Relaxed structures: FeIrO4

In FeIrO4, every Ir atom was replaced by Co, Rh or Sb. Each began in the structure of FeIrO4, and the atoms and the lattice relaxed within its symmetry.

FeIrO4 (I41md), spin-polarized, relaxed in HSE06:
{"group": "I4_1md", "cell": {"a": 6.195, "c": 6.01}, "sites": [["Fe", "4a", 0, 0, 0.741], ["Ir", "4a", 0, 0, 0.2427], ["O", "8b", 0, 0.1923, 0.5003], ["O", "8b", 0, 0.1968, 0.9806]]}

FeCoO4 (Imm2), spin-polarized, relaxed in r2SCAN (doubtful):
{"group": "Imm2", "cell": {"a": 6.023, "b": 6.044, "c": 5.687}, "sites": [["Co", "2a", 0, 0, 0.2417], ["Co", "2b", 0, 0.5, 0.4916], ["Fe", "2a", 0, 0, 0.7412], ["Fe", "2b", 0, 0.5, 0.991], ["O", "4c", 0.1947, 0.5, 0.2393], ["O", "4c", 0.1965, 0.5, 0.7418], ["O", "4d", 0, 0.1948, 0.9886], ["O", "4d", 0, 0.1955, 0.493]]}

FeCoO4 (Imm2), spin-polarized, relaxed in HSE06 (doubtful):
{"group": "Imm2", "cell": {"a": 5.981, "b": 5.992, "c": 5.716}, "sites": [["Co", "2a", 0, 0, 0.2408], ["Co", "2b", 0, 0.5, 0.4901], ["Fe", "2a", 0, 0, 0.7432], ["Fe", "2b", 0, 0.5, 0.9911], ["O", "4c", 0.1948, 0.5, 0.2398], ["O", "4c", 0.1963, 0.5, 0.7412], ["O", "4d", 0, 0.1945, 0.9907], ["O", "4d", 0, 0.1964, 0.4911]]}

FeSbO4 (I41md), spin-polarized, relaxed in PBEsol:
{"group": "I4_1md", "cell": {"a": 6.534, "c": 6.186}, "sites": [["Fe", "4a", 0, 0, 0.7534], ["O", "8b", 0, 0.1925, 0.4869], ["O", "8b", 0, 0.1989, 0.9919], ["Sb", "4a", 0, 0, 0.2344]]}

FeSbO4 (I41md), spin-polarized, relaxed in r2SCAN:
{"group": "I4_1md", "cell": {"a": 6.547, "c": 6.182}, "sites": [["Fe", "4a", 0, 0, 0.7524], ["O", "8b", 0, 0.1931, 0.4843], ["O", "8b", 0, 0.1976, 0.995], ["Sb", "4a", 0, 0, 0.2344]]}

FeCoO4 (Imm2), held on the lattice of FeIrO4, spin-polarized, relaxed in PBEsol:
{"group": "Imm2", "cell": {"a": 6.189, "b": 6.189, "c": 5.998}, "sites": [["Co", "2a", 0, 0, 0.2416], ["Co", "2b", 0, 0.5, 0.4919], ["Fe", "2a", 0, 0, 0.7411], ["Fe", "2b", 0, 0.5, 0.991], ["O", "4c", 0.1907, 0.5, 0.2378], ["O", "4c", 0.1924, 0.5, 0.7434], ["O", "4d", 0, 0.1911, 0.9875], ["O", "4d", 0, 0.1915, 0.494]]}
